Relaxed crystal structures

KInO (C2/m), relaxed in r2SCAN+rVV10:
{"group": "C2/m", "cell": {"a": 12.972, "b": 3.45, "c": 6.205, "beta": 106.23}, "sites": [["K", "4i", 0.1206, 0, 0.3436], ["In", "4i", 0.3549, 0, 0.149], ["O", "4i", 0.2507, 0, 0.7994]]}

K2O2 (Immm), relaxed in r2SCAN+rVV10:
{"group": "Immm", "cell": {"a": 3.964, "b": 6.66, "c": 5.616}, "sites": [["K", "4g", 0, 0.2588, 0], ["O", "4i", 0, 0, 0.366]]}

K2O2 (P-62m), relaxed in r2SCAN+rVV10:
{"group": "P-62m", "cell": {"a": 6.96, "c": 5.008}, "sites": [["K", "3f", 0.2924, 0, 0], ["K", "3g", 0.6305, 0, 0.5], ["O", "2e", 0, 0, 0.3499], ["O", "4h", "1/3", "2/3", 0.1521]]}

KInO2 (R-3m), relaxed in r2SCAN+rVV10:
{"group": "R-3m", "cell": {"a": 3.298, "c": 18.215}, "sites": [["K", "3a", 0, 0, 0], ["In", "3b", 0, 0, 0.5], ["O", "6c", 0, 0, 0.229]]}

K2O2 (P63/mmc), relaxed in r2SCAN+rVV10:
{"group": "P6_3/mmc", "cell": {"a": 4.295, "c": 8.535}, "sites": [["K", "2a", 0, 0, 0], ["K", "2c", "1/3", "2/3", 0.25], ["O", "4f", "1/3", "2/3", 0.6605]]}

K4O(O2) (C2/m), relaxed in r2SCAN+rVV10:
{"group": "C2/m", "cell": {"a": 6.551, "b": 6.515, "c": 6.573, "beta": 100.6}, "sites": [["K", "8j", 0.2069, 0.2459, 0.2582], ["O", "4i", 0.9166, 0, 0.064], ["O", "2d", 0, 0.5, 0.5]]}

K2O2 (C2/m), relaxed in r2SCAN+rVV10:
{"group": "C2/m", "cell": {"a": 6.896, "b": 6.662, "c": 9.91, "beta": 103.43}, "sites": [["K", "8j", 0.2141, 0.2502, 0.1663], ["K", "4h", 0, 0.2584, 0.5], ["O", "4i", 0.9269, 0, 0.0457], ["O", "4i", 0.7147, 0, 0.378], ["O", "4i", 0.5072, 0, 0.287]]}

K2In3 (I4/mmm), relaxed in r2SCAN+rVV10:
{"group": "I4/mmm", "cell": {"a": 6.808, "c": 15.102}, "sites": [["K", "4d", 0, 0.5, 0.25], ["K", "4e", 0, 0, 0.3919], ["In", "8i", 0.2965, 0, 0], ["In", "4e", 0, 0, 0.1542]]}
